Relaxed structures from a DFT study of vanadium on Mo's site beside a vacancy of Te in free-standing monolayer 2H-MoTe2

They can include metastable forms and reference structures, such as a clean host or a free molecule. Learned potentials proposed many of the starting structures, and made any amorphous part.

A slab (Mo35Te71V, charge -1, net moment 4 μB), relaxed in HSE06:
107
Lattice="21.0747 0 0 -10.5374 18.2512 0 0 0 20" pbc="T T F"
Te -1.772 5.152 8.135
Te -8.723 17.191 8.141
Te 3.584 2.012 8.162
Te 17.504 2.001 8.182
Te 1.769 5.134 8.165
Te 8.715 17.196 8.181
Te 7.057 2.021 8.259
Te 10.538 2.025 8.295
Te 14.028 2.022 8.266
Te 5.261 5.067 8.301
Te 8.783 5.071 8.284
Te 12.291 5.071 8.287
Te 15.809 5.074 8.284
Te -3.522 8.137 8.268
Te 0.002 8.127 8.289
Te 3.519 8.139 8.256
Te 7.025 8.113 8.284
Te 10.535 8.111 8.301
Te 14.046 8.116 8.285
Te 5.262 11.148 8.291
Te -5.265 11.155 8.295
Te -1.755 11.163 8.277
Te 1.753 11.163 8.277
Te 8.777 11.15 8.285
Te 12.296 11.15 8.287
Te -7.01 14.179 8.265
Te -3.502 14.188 8.279
Te -0.001 14.191 8.292
Te 3.5 14.185 8.278
Te 7.004 14.17 8.259
Te 10.543 14.189 8.265
Te -5.237 17.227 8.269
Te -1.741 17.228 8.275
Te 1.744 17.228 8.278
Te 5.223 17.214 8.254
Te 0.019 2.016 8.374
Mo 1.911 3.126 9.914
Mo 19.199 3.175 9.905
V 10.585 18.051 9.875
Mo 3.519 0.018 10.006
Mo 5.276 2.982 10.036
Mo 15.808 3.012 10.035
Mo -0.013 6.039 10.016
Mo -3.47 6.097 10.035
Mo 3.457 6.121 10.036
Mo -8.767 15.215 10.028
Mo 8.761 15.195 10.026
Mo 6.985 18.236 10.012
Mo 7.057 0.005 10.057
Mo 8.777 3.045 10.072
Mo 12.301 3.041 10.072
Mo 7.036 6.091 10.067
Mo 10.536 6.075 10.079
Mo 14.048 6.09 10.068
Mo -1.772 9.142 10.061
Mo 1.781 9.142 10.06
Mo 5.263 9.115 10.072
Mo 8.772 9.13 10.078
Mo 12.298 9.127 10.079
Mo 15.804 9.12 10.074
Mo -7.025 12.17 10.073
Mo -3.499 12.17 10.075
Mo -0.001 12.159 10.074
Mo 3.501 12.169 10.073
Mo 7.018 12.165 10.07
Mo 10.537 12.167 10.064
Mo -5.262 15.196 10.056
Mo -1.758 15.21 10.073
Mo 1.759 15.208 10.073
Mo 5.258 15.2 10.055
Mo 0.001 18.238 10.074
Mo 3.497 18.248 10.059
Te 3.464 2.022 11.815
Te 14.068 2.025 11.847
Te 17.625 2.016 11.792
Te -1.728 5.028 11.836
Te 1.73 5.019 11.813
Te 5.231 5.049 11.793
Te 15.84 5.056 11.81
Te -3.504 8.099 11.849
Te 0.003 8.081 11.804
Te -7.038 14.218 11.843
Te 7.031 14.207 11.844
Te 10.542 14.229 11.817
Te 5.266 17.235 11.832
Te -8.823 17.313 11.796
Te -5.282 17.252 11.811
Te 8.818 17.294 11.758
Te 7.018 2.022 11.853
Te 10.538 2.026 11.853
Te 8.772 5.068 11.864
Te 12.302 5.068 11.861
Te 3.502 8.103 11.859
Te 7.018 8.106 11.864
Te 10.534 8.112 11.859
Te 14.053 8.108 11.865
Te -1.754 11.148 11.865
Te 1.754 11.149 11.863
Te 5.264 11.15 11.854
Te -5.267 11.156 11.855
Te 8.781 11.163 11.859
Te 12.291 11.163 11.859
Te -3.517 14.199 11.859
Te -0.001 14.192 11.855
Te 3.516 14.195 11.858
Te -1.757 17.235 11.862
Te 1.758 17.235 11.86

A slab (Mo35Te71V, charge -1), relaxed in HSE06:
107
Lattice="21.0747 0 0 -10.5374 18.2512 0 0 0 20" pbc="T T F"
Te 3.559 1.992 8.115
Te 17.515 1.991 8.114
Te -1.759 5.094 8.103
Te 1.759 5.093 8.104
Te -8.736 17.231 8.123
Te 8.735 17.23 8.124
Te 7.059 2.013 8.173
Te 14.015 2.012 8.173
Te 8.78 5.071 8.189
Te 12.296 5.07 8.189
Te -3.514 8.141 8.164
Te 3.514 8.14 8.163
Te 7.025 8.109 8.189
Te 14.05 8.109 8.189
Te -1.749 11.152 8.181
Te 1.749 11.152 8.181
Te 8.783 11.162 8.192
Te 12.292 11.162 8.192
Te -6.986 14.17 8.16
Te -3.496 14.184 8.185
Te 3.496 14.184 8.185
Te 6.986 14.17 8.16
Te -1.746 17.221 8.183
Te 1.745 17.221 8.183
Te 10.537 2.02 8.262
Te 5.23 5.053 8.324
Te 15.845 5.053 8.325
Te 0 8.069 8.321
Te 10.538 8.116 8.26
Te -5.261 11.149 8.263
Te 5.261 11.149 8.263
Te 0 14.184 8.254
Te 10.538 14.253 8.327
Te -5.262 17.233 8.298
Te 5.261 17.232 8.297
Mo 7.116 0.03 9.999
Mo 13.959 0.03 9.999
Mo 3.448 0.072 10
Mo 17.625 0.07 10.001
Te 0 1.933 10.002
Mo 5.295 2.888 10
Mo 15.779 2.887 10
Mo 8.739 3.067 9.999
Mo 12.336 3.066 9.999
Mo 2.175 3.281 10
Mo 18.897 3.284 10.001
Mo 0 5.891 10
Mo 10.538 6.031 9.999
Mo 7.08 6.116 9.999
Mo 13.995 6.116 9.999
Mo -3.374 6.188 10
Mo 3.375 6.188 9.999
Mo 5.262 9.064 9.999
Mo 15.813 9.064 9.999
Mo -1.839 9.169 9.999
Mo 1.839 9.169 9.999
Mo 8.733 9.155 9.999
Mo 12.342 9.155 9.999
Mo 0 12.107 9.999
Mo 10.538 12.115 10
Mo -3.448 12.189 9.999
Mo 3.448 12.189 9.999
Mo 7.059 12.193 10
Mo 14.015 12.193 10
Mo -5.254 15.111 10
Mo 5.253 15.111 10
Mo -8.605 15.243 10.001
Mo -1.792 15.225 9.999
Mo 1.792 15.225 9.999
Mo 8.606 15.243 10.001
V 10.538 17.562 10.002
Mo 0 18.18 9.999
Te 10.537 2.02 11.736
Te 5.231 5.054 11.674
Te 15.845 5.053 11.674
Te 0 8.069 11.678
Te 10.538 8.115 11.738
Te -5.261 11.149 11.735
Te 5.261 11.148 11.735
Te 0 14.184 11.744
Te 10.538 14.252 11.674
Te -5.262 17.233 11.702
Te 5.26 17.232 11.702
Te 7.06 2.013 11.826
Te 14.015 2.012 11.826
Te 8.78 5.071 11.808
Te 12.296 5.071 11.808
Te -3.514 8.141 11.835
Te 3.514 8.141 11.835
Te 7.025 8.109 11.809
Te 14.05 8.109 11.809
Te -1.749 11.152 11.817
Te 1.749 11.152 11.817
Te 8.783 11.161 11.807
Te 12.293 11.161 11.807
Te -6.986 14.169 11.84
Te -3.496 14.184 11.813
Te 3.495 14.184 11.813
Te 6.986 14.169 11.84
Te -1.745 17.221 11.815
Te 1.745 17.221 11.815
Te 3.56 1.993 11.885
Te 17.515 1.992 11.886
Te -1.759 5.095 11.897
Te 1.76 5.094 11.896
Te -8.735 17.231 11.879
Te 8.735 17.23 11.878

A slab (Mo35Te71V, charge -2, net moment 3 μB), relaxed in r2SCAN+rVV10:
107
Lattice="21.2375 0 0 -10.6187 18.3922 0 0 0 20" pbc="T T F"
Te 3.569 2.006 8.109
Te 17.636 2.007 8.135
Te 1.749 5.122 8.108
Te -1.777 5.169 8.08
Te -8.774 17.331 8.095
Te 7.103 2.033 8.176
Te 10.609 2.042 8.237
Te 14.123 2.037 8.189
Te 8.84 5.115 8.197
Te 12.39 5.116 8.199
Te -3.541 8.227 8.163
Te 3.535 8.199 8.171
Te 7.072 8.177 8.195
Te 10.616 8.186 8.238
Te 14.16 8.183 8.196
Te -5.292 11.244 8.236
Te -1.757 11.25 8.184
Te 1.763 11.244 8.185
Te 5.3 11.239 8.234
Te 8.848 11.26 8.2
Te 12.391 11.255 8.196
Te -7.022 14.271 8.153
Te -3.515 14.299 8.186
Te 0 14.299 8.228
Te 3.526 14.298 8.199
Te 7.053 14.297 8.17
Te -1.762 17.358 8.185
Te 1.749 17.361 8.192
Te 5.258 17.353 8.219
Te 8.805 17.398 8.192
Te 5.258 5.089 8.303
Te 15.974 5.117 8.298
Te -0.003 8.147 8.298
Te 10.64 14.368 8.287
Te -5.301 17.368 8.278
Mo 7.156 0.026 10
Mo 14.093 0.003 10.001
Mo 17.609 0.026 9.997
Mo 3.488 0.068 9.996
Te -0.059 1.928 9.993
Mo 5.319 2.924 10
Mo 15.895 2.971 10.001
Mo 8.815 3.082 10.002
Mo 12.395 3.082 10.002
Mo 2.157 3.28 9.999
Mo 19.033 3.388 10
Mo -0.014 5.979 10
Mo 10.614 6.107 10.002
Mo 3.402 6.217 10.001
Mo 7.106 6.156 10.002
Mo 14.125 6.165 10.002
Mo -3.413 6.262 10.001
Mo -5.298 9.173 10.001
Mo -1.836 9.246 10.002
Mo 1.832 9.237 10.001
Mo 5.296 9.162 10.001
Mo 8.816 9.222 10
Mo 12.417 9.224 10.001
Mo 0.003 12.233 10.002
Mo 10.626 12.244 9.998
Mo -7.081 12.279 9.999
Mo -3.486 12.281 10.001
Mo 3.498 12.268 10.001
Mo 7.083 12.283 9.999
Mo -5.288 15.243 9.999
Mo -8.66 15.334 9.996
Mo -1.784 15.336 10.001
Mo 1.776 15.335 10.001
Mo 5.296 15.286 9.999
Mo 8.73 15.341 9.996
V 10.745 17.769 9.993
Mo -0.011 18.352 10.002
Te 5.257 5.088 11.698
Te 15.974 5.117 11.705
Te -0.002 8.146 11.704
Te 10.64 14.369 11.706
Te -5.303 17.369 11.719
Te 7.102 2.033 11.826
Te 10.609 2.042 11.767
Te 14.124 2.036 11.814
Te 8.839 5.115 11.807
Te 12.39 5.116 11.805
Te -3.542 8.226 11.84
Te 3.535 8.198 11.832
Te 7.073 8.177 11.807
Te 10.616 8.187 11.764
Te 14.159 8.184 11.807
Te -5.294 11.245 11.765
Te 1.764 11.244 11.818
Te 5.302 11.239 11.767
Te -1.757 11.25 11.819
Te 8.849 11.262 11.798
Te 12.39 11.257 11.803
Te -7.024 14.273 11.843
Te -3.517 14.3 11.814
Te 0 14.3 11.775
Te 3.528 14.299 11.801
Te 7.056 14.299 11.826
Te -1.763 17.359 11.818
Te 1.75 17.361 11.811
Te 5.261 17.353 11.779
Te 8.809 17.4 11.798
Te 3.566 2.004 11.887
Te 17.638 2.004 11.862
Te 1.749 5.119 11.891
Te -1.776 5.166 11.92
Te -8.777 17.333 11.895

A slab (Mo35Te71V, charge -2, net moment 1 μB), relaxed in r2SCAN+rVV10:
107
Lattice="21.2375 0 0 -10.6187 18.3922 0 0 0 20" pbc="T T F"
Te 10.62 2.042 8.149
Te 8.836 5.108 8.139
Te 12.402 5.108 8.137
Te 7.068 8.175 8.138
Te 10.619 8.183 8.144
Te 14.17 8.175 8.139
Te -1.765 11.232 8.147
Te 1.765 11.232 8.147
Te 8.848 11.262 8.145
Te 12.388 11.264 8.147
Te 3.544 14.312 8.15
Te -1.776 17.372 8.144
Te 1.78 17.372 8.143
Te 7.046 2.041 8.157
Te 14.195 2.042 8.154
Te 17.811 2.043 8.211
Te 3.431 2.053 8.222
Te -1.714 5.037 8.197
Te 1.715 5.041 8.197
Te 5.266 5.095 8.188
Te 15.973 5.092 8.189
Te 0 8.133 8.205
Te -3.519 8.155 8.157
Te 3.52 8.155 8.156
Te -5.303 11.244 8.154
Te 5.302 11.243 8.155
Te -7.084 14.333 8.153
Te -3.544 14.312 8.151
Te 0.001 14.304 8.153
Te 7.081 14.326 8.153
Te 10.615 14.366 8.212
Te -5.339 17.387 8.189
Te 5.349 17.39 8.2
Te 8.905 17.448 8.242
Te -8.92 17.465 8.263
Mo 8.838 3.067 9.933
Mo 12.403 3.068 9.932
Mo 7.076 6.14 9.938
Mo 10.62 6.126 9.925
Mo 14.161 6.138 9.937
Mo -5.299 9.188 9.938
Mo 5.3 9.188 9.938
Mo 8.838 9.207 9.93
Mo 12.4 9.206 9.93
Mo -7.072 12.276 9.941
Mo -3.523 12.266 9.94
Mo 0 12.255 9.942
Mo 3.522 12.267 9.941
Mo 7.073 12.272 9.942
Mo 10.615 12.264 9.948
Mo -1.769 15.331 9.94
Mo 1.773 15.331 9.94
Mo 0.003 18.38 9.934
Mo 3.556 0.027 10.012
Mo 7.094 -0.001 9.952
Mo 14.144 0.004 9.951
Mo 17.714 0.034 10.011
Mo 5.292 3.043 9.973
Mo 15.951 3.036 9.972
Mo -3.49 6.141 9.975
Mo 0 6.084 10.01
Mo 3.491 6.142 9.974
Mo -1.781 9.207 9.957
Mo 1.781 9.207 9.956
Mo -8.796 15.336 9.988
Mo -5.304 15.316 9.958
Mo 5.306 15.309 9.959
Mo 8.786 15.337 9.99
Mo -1.788 3.115 10.09
Mo 1.787 3.132 10.101
V 10.578 18.267 10.147
Te 7.088 2.043 11.745
Te 10.621 2.045 11.714
Te 14.152 2.044 11.745
Te 5.302 5.112 11.731
Te 8.848 5.112 11.721
Te 12.39 5.111 11.722
Te 15.937 5.11 11.728
Te -0.001 8.184 11.744
Te 7.078 8.179 11.729
Te 10.619 8.179 11.709
Te 14.16 8.178 11.727
Te -5.302 11.241 11.723
Te -1.767 11.248 11.745
Te 1.767 11.248 11.745
Te 5.301 11.239 11.724
Te 8.845 11.244 11.732
Te 12.392 11.247 11.729
Te -3.527 14.303 11.74
Te 0.001 14.306 11.728
Te 3.527 14.303 11.742
Te 10.617 14.322 11.734
Te -1.759 17.369 11.739
Te 1.764 17.369 11.739
Te 5.296 17.368 11.746
Te 0.006 2 11.774
Te 3.561 2.05 11.832
Te 17.683 2.053 11.836
Te -3.541 8.188 11.754
Te 3.542 8.189 11.754
Te -7.056 14.292 11.769
Te 7.051 14.285 11.772
Te -8.812 17.346 11.841
Te -5.287 17.364 11.759
Te -1.777 5.133 11.852
Te 1.782 5.144 11.855
Te 8.805 17.331 11.863

A slab (Mo35Te71V, charge -2, net moment 3 μB), relaxed in r2SCAN+rVV10:
107
Lattice="21.2375 0 0 -10.6187 18.3922 0 0 0 20" pbc="T T F"
Te 3.606 2.037 8.137
Te 17.632 2.037 8.136
Te -1.781 5.167 8.143
Te 1.782 5.166 8.144
Te -8.788 17.332 8.138
Te 8.789 17.332 8.138
Te 7.104 2.042 8.246
Te 14.133 2.042 8.246
Te -3.544 8.199 8.242
Te 3.544 8.199 8.242
Te -7.045 14.285 8.222
Te 7.046 14.284 8.222
Te 10.619 2.044 8.288
Te 5.298 5.111 8.291
Te 8.85 5.115 8.27
Te 12.388 5.115 8.27
Te 15.939 5.111 8.291
Te 0 8.182 8.28
Te 7.079 8.182 8.268
Te 10.619 8.184 8.294
Te 14.159 8.182 8.268
Te -5.301 11.242 8.284
Te -1.765 11.247 8.255
Te 1.765 11.247 8.255
Te 5.301 11.242 8.284
Te 8.846 11.251 8.264
Te 12.391 11.251 8.265
Te -3.522 14.299 8.254
Te 0 14.302 8.278
Te 3.522 14.299 8.254
Te 10.619 14.34 8.291
Te -5.282 17.362 8.263
Te -1.757 17.364 8.254
Te 1.757 17.364 8.253
Te 5.283 17.362 8.263
Te 0 2 8.443
Mo 1.938 3.156 9.912
Mo 19.299 3.158 9.912
V 10.619 18.139 9.869
Mo 3.54 0.047 9.993
Mo 7.117 0.008 10.047
Mo 14.121 0.008 10.047
Mo 17.697 0.047 9.992
Mo 5.306 3.007 10.03
Mo 15.933 3.006 10.029
Mo 0 6.075 10.01
Mo -3.475 6.168 10.03
Mo 3.477 6.168 10.03
Mo -8.753 15.35 10.015
Mo -5.299 15.292 10.042
Mo 5.299 15.292 10.041
Mo 8.754 15.35 10.015
Mo 8.837 3.075 10.065
Mo 12.401 3.075 10.064
Mo 7.091 6.145 10.061
Mo 10.619 6.122 10.071
Mo 14.147 6.145 10.06
Mo -5.302 9.184 10.063
Mo -1.794 9.216 10.051
Mo 1.794 9.216 10.051
Mo 5.302 9.184 10.063
Mo 8.832 9.215 10.068
Mo 12.406 9.215 10.068
Mo 0 12.248 10.061
Mo -7.079 12.28 10.058
Mo -3.514 12.27 10.061
Mo 3.513 12.27 10.061
Mo 7.08 12.28 10.058
Mo 10.618 12.259 10.052
Mo -1.774 15.333 10.06
Mo 1.774 15.333 10.06
Mo 0 18.37 10.063
Te 3.482 2.036 11.824
Te 10.619 2.041 11.842
Te 17.756 2.035 11.823
Te -1.74 5.053 11.822
Te 1.74 5.052 11.821
Te 5.268 5.092 11.792
Te 15.97 5.091 11.791
Te 0 8.141 11.795
Te 10.619 8.187 11.846
Te -5.303 11.246 11.84
Te 5.303 11.246 11.84
Te 0 14.304 11.844
Te 10.619 14.38 11.766
Te -8.89 17.446 11.773
Te -5.33 17.383 11.791
Te 5.33 17.383 11.79
Te 8.89 17.447 11.773
Te 7.066 2.039 11.851
Te 14.172 2.039 11.851
Te 8.839 5.112 11.864
Te 12.398 5.112 11.864
Te -3.527 8.167 11.857
Te 3.527 8.168 11.858
Te 7.071 8.177 11.863
Te 14.166 8.177 11.863
Te -1.765 11.236 11.862
Te 1.765 11.236 11.862
Te 8.85 11.266 11.857
Te 12.387 11.266 11.857
Te -7.071 14.324 11.859
Te -3.538 14.31 11.856
Te 3.538 14.31 11.855
Te 7.071 14.324 11.858
Te -1.772 17.369 11.861
Te 1.773 17.369 11.861

A slab (Mo35Te71V, charge -2, net moment 5 μB), relaxed in r2SCAN+rVV10:
107
Lattice="21.2375 0 0 -10.6187 18.3922 0 0 0 20" pbc="T T F"
Te 3.658 1.956 8.061
Te 17.616 2.035 8.123
Te -1.806 5.196 8.098
Te -8.753 17.35 8.102
Te 7.152 2.013 8.17
Te 10.624 2.033 8.22
Te 14.121 2.041 8.197
Te 1.682 5.094 8.196
Te 8.831 5.109 8.204
Te 12.368 5.119 8.207
Te 15.91 5.124 8.243
Te -3.56 8.213 8.201
Te -0.012 8.2 8.226
Te 3.524 8.17 8.184
Te 7.057 8.167 8.207
Te 10.598 8.187 8.225
Te 14.139 8.192 8.204
Te -5.301 11.25 8.217
Te -1.761 11.25 8.194
Te 1.773 11.239 8.204
Te 5.304 11.234 8.219
Te 8.841 11.26 8.207
Te 12.381 11.259 8.205
Te -7.03 14.278 8.168
Te -3.505 14.293 8.191
Te 0.016 14.295 8.214
Te 3.544 14.3 8.205
Te 7.073 14.313 8.185
Te -1.733 17.345 8.187
Te 1.769 17.357 8.195
Te 5.275 17.364 8.205
Te 8.822 17.442 8.217
Te 5.257 5.052 8.291
Te 10.641 14.367 8.26
Te -5.265 17.354 8.268
Mo 7.186 0.009 10
Mo 3.544 0.054 9.998
Mo 17.591 0.07 9.998
Te -0.019 2.013 9.999
Mo 5.379 2.89 10.001
Mo 15.878 3.034 10.001
Mo 8.853 3.064 10.002
Mo 12.38 3.072 10.002
Mo 2.328 3.17 10.001
Mo 19.005 3.367 10.002
Mo 7.082 6.133 10.003
Mo 10.598 6.125 10.003
Mo -3.53 6.191 10.002
Mo -0.123 6.155 10.001
Mo 3.43 6.18 10.002
Mo 14.12 6.159 10.003
Mo -1.791 9.235 10.002
Mo 1.792 9.208 10.003
Mo 5.285 9.178 10.002
Mo 8.814 9.215 10.002
Mo 12.383 9.218 10.002
Mo 15.91 9.207 10.002
Mo -7.073 12.273 9.999
Mo -3.507 12.271 10.001
Mo 0.004 12.25 10.002
Mo 3.53 12.265 10.001
Mo 7.071 12.28 10
Mo 10.616 12.269 9.999
Mo -5.276 15.249 9.999
Mo -8.699 15.332 9.997
Mo -1.755 15.322 10
Mo 1.782 15.327 10.001
Mo 5.311 15.317 9.999
Mo 8.778 15.354 9.997
V 10.787 17.848 9.997
Mo 0.012 18.359 10.001
Mo 3.506 18.387 10
Te 5.256 5.051 11.713
Te 10.641 14.369 11.734
Te -5.266 17.353 11.729
Te 7.151 2.012 11.832
Te 10.624 2.032 11.784
Te 14.122 2.04 11.805
Te 1.682 5.093 11.806
Te 8.831 5.109 11.802
Te 12.368 5.118 11.799
Te 15.91 5.123 11.761
Te -3.56 8.213 11.803
Te -0.012 8.199 11.779
Te 3.525 8.17 11.821
Te 7.057 8.168 11.799
Te 10.598 8.188 11.78
Te 14.139 8.193 11.801
Te 1.774 11.24 11.8
Te 5.305 11.235 11.784
Te -5.302 11.251 11.784
Te -1.762 11.25 11.809
Te 8.842 11.262 11.794
Te 12.381 11.261 11.794
Te -7.031 14.279 11.828
Te -3.507 14.294 11.809
Te 0.015 14.296 11.788
Te 3.545 14.302 11.796
Te 7.075 14.314 11.812
Te -1.734 17.345 11.815
Te 1.77 17.357 11.806
Te 5.276 17.364 11.793
Te 8.822 17.442 11.777
Te 3.658 1.954 11.939
Te 17.617 2.033 11.877
Te -1.807 5.196 11.904
Te -8.754 17.348 11.892

A slab (Mo35Te71V, charge -2, net moment 5 μB), relaxed in r2SCAN+rVV10:
107
Lattice="21.2375 0 0 -10.6187 18.3922 0 0 0 20" pbc="T T F"
Te -1.783 5.296 8.076
Te 3.592 2.027 8.196
Te 17.698 1.992 8.248
Te 1.762 5.165 8.195
Te -8.773 17.314 8.163
Te 5.247 17.317 8.246
Te 8.778 17.274 8.177
Te 7.105 2.039 8.294
Te 10.629 2.042 8.325
Te 14.17 2.038 8.295
Te 5.285 5.099 8.341
Te 8.851 5.103 8.315
Te 12.4 5.1 8.318
Te 15.956 5.114 8.31
Te -3.557 8.243 8.273
Te 0.006 8.217 8.313
Te 3.54 8.198 8.275
Te 7.076 8.164 8.31
Te 10.619 8.165 8.328
Te 14.159 8.176 8.304
Te 5.293 11.222 8.316
Te 8.843 11.226 8.305
Te 12.394 11.232 8.305
Te -5.305 11.258 8.312
Te -1.769 11.272 8.287
Te 1.761 11.258 8.29
Te -7.049 14.282 8.27
Te -3.525 14.311 8.297
Te -0.003 14.312 8.312
Te 3.514 14.286 8.294
Te 7.034 14.253 8.267
Te 10.628 14.299 8.309
Te -5.284 17.366 8.309
Te -1.755 17.37 8.3
Te 1.762 17.369 8.308
Te -0.039 1.989 8.63
Mo -1.931 3.425 9.932
V 10.624 18.012 9.918
Mo 3.535 0.029 10.045
Mo 1.949 3.17 9.977
Mo -0.037 6.108 10.037
Mo 8.778 15.283 10.049
Mo 7.014 18.27 10.031
Mo 7.115 0.007 10.095
Mo 5.305 2.993 10.08
Mo 15.958 3.036 10.069
Mo 8.849 3.065 10.11
Mo 12.414 3.053 10.108
Mo 7.087 6.131 10.104
Mo 10.623 6.112 10.112
Mo 14.172 6.137 10.096
Mo -3.48 6.203 10.051
Mo 3.461 6.18 10.071
Mo -5.315 9.211 10.097
Mo -1.795 9.245 10.08
Mo 1.803 9.233 10.087
Mo 5.296 9.173 10.102
Mo 8.836 9.193 10.107
Mo 12.401 9.195 10.106
Mo 7.065 12.246 10.095
Mo 10.62 12.241 10.089
Mo -7.077 12.271 10.098
Mo -3.521 12.279 10.099
Mo -0.004 12.263 10.099
Mo 3.515 12.26 10.099
Mo -8.779 15.327 10.055
Mo -5.302 15.3 10.086
Mo -1.771 15.337 10.103
Mo 1.771 15.324 10.1
Mo 5.282 15.296 10.08
Mo 0.001 18.382 10.108
Mo 3.547 18.381 10.088
Te 17.857 1.994 11.782
Te 5.254 5.087 11.83
Te 15.993 5.102 11.836
Te -0.001 8.172 11.824
Te 10.623 14.338 11.822
Te -8.885 17.416 11.84
Te -5.328 17.381 11.843
Te 8.863 17.373 11.819
Te 3.481 2.027 11.88
Te 7.072 2.037 11.899
Te 10.633 2.041 11.895
Te 14.217 2.036 11.885
Te 1.714 5.077 11.859
Te 8.843 5.103 11.907
Te 12.415 5.101 11.896
Te -1.758 5.167 11.924
Te -3.537 8.202 11.882
Te 3.522 8.171 11.901
Te 7.069 8.164 11.902
Te 10.62 8.171 11.891
Te 14.17 8.171 11.898
Te 1.76 11.245 11.902
Te 5.296 11.228 11.884
Te 8.847 11.243 11.892
Te 12.389 11.247 11.892
Te -5.306 11.256 11.886
Te -1.769 11.253 11.9
Te -7.078 14.317 11.893
Te -3.54 14.316 11.896
Te -0.002 14.309 11.89
Te 3.533 14.296 11.894
Te 7.063 14.292 11.885
Te 5.301 17.34 11.888
Te -1.768 17.371 11.906
Te 1.782 17.371 11.891

A slab (Mo35Te71V, charge -2, net moment 1 μB), relaxed in r2SCAN+rVV10:
107
Lattice="21.2375 0 0 -10.6187 18.3922 0 0 0 20" pbc="T T F"
Te 3.579 2.018 8.105
Te 17.653 2.022 8.111
Te -1.775 5.13 8.11
Te 1.77 5.126 8.109
Te -8.821 17.383 8.131
Te 8.822 17.384 8.135
Te 7.114 2.03 8.167
Te 10.617 2.038 8.241
Te 14.12 2.03 8.167
Te 8.844 5.113 8.192
Te 12.392 5.113 8.193
Te -3.54 8.209 8.162
Te 3.539 8.205 8.164
Te 7.075 8.178 8.192
Te 10.619 8.185 8.242
Te 14.162 8.179 8.192
Te -5.302 11.246 8.242
Te -1.762 11.244 8.184
Te 1.762 11.243 8.184
Te 5.302 11.245 8.242
Te 8.85 11.259 8.194
Te 12.388 11.26 8.194
Te -7.045 14.295 8.159
Te -3.524 14.303 8.186
Te 0 14.3 8.232
Te 3.525 14.302 8.186
Te 7.047 14.295 8.161
Te -1.76 17.359 8.183
Te 1.761 17.359 8.184
Te 5.269 5.088 8.303
Te 15.966 5.093 8.3
Te 0 8.135 8.297
Te 10.621 14.377 8.304
Te -5.31 17.377 8.28
Te 5.309 17.377 8.278
Mo 7.158 0.03 9.999
Mo 14.081 0.029 10
Mo 3.482 0.084 9.999
Mo 17.752 0.079 10
Te -0.012 2.012 10.003
Mo 5.346 2.917 9.999
Mo 15.882 2.924 10
Mo 8.82 3.081 9.999
Mo 12.414 3.08 10
Mo 2.207 3.3 10.001
Mo 19.023 3.311 10.002
Mo 0.001 5.971 10
Mo 10.618 6.1 9.999
Mo -3.424 6.242 10
Mo 3.418 6.233 10
Mo 7.117 6.159 9.999
Mo 14.12 6.16 10
Mo -1.835 9.236 10
Mo 1.835 9.236 10
Mo 5.3 9.163 9.999
Mo 8.813 9.227 9.999
Mo 12.424 9.227 9.999
Mo 15.938 9.166 10
Mo 0 12.228 9.999
Mo 10.619 12.237 9.999
Mo -7.098 12.294 9.999
Mo -3.49 12.284 9.999
Mo 3.491 12.283 9.999
Mo 7.098 12.292 9.999
Mo -5.296 15.252 9.999
Mo -1.79 15.339 9.999
Mo 1.79 15.339 9.999
Mo 5.297 15.254 9.999
Mo -8.686 15.372 10
Mo 8.692 15.371 10
V 10.625 17.812 10.002
Mo -0.001 18.341 9.999
Te 5.269 5.088 11.696
Te 15.966 5.093 11.7
Te 0 8.135 11.703
Te 10.621 14.377 11.695
Te -5.31 17.377 11.718
Te 5.309 17.377 11.721
Te 7.114 2.029 11.832
Te 10.617 2.038 11.758
Te 14.12 2.03 11.833
Te 8.844 5.113 11.807
Te 12.391 5.113 11.806
Te -3.54 8.21 11.837
Te 3.54 8.206 11.835
Te 7.075 8.178 11.807
Te 10.618 8.185 11.757
Te 14.162 8.18 11.807
Te -5.302 11.247 11.757
Te -1.762 11.244 11.815
Te 1.762 11.243 11.815
Te 5.302 11.245 11.757
Te 8.85 11.259 11.805
Te 12.388 11.26 11.805
Te -7.044 14.295 11.839
Te -3.524 14.303 11.813
Te 0 14.3 11.766
Te 3.525 14.302 11.812
Te 7.046 14.295 11.838
Te -1.76 17.359 11.815
Te 1.76 17.359 11.815
Te 3.58 2.017 11.895
Te 17.652 2.021 11.89
Te -1.775 5.131 11.891
Te 1.771 5.128 11.892
Te -8.819 17.383 11.87
Te 8.821 17.384 11.866
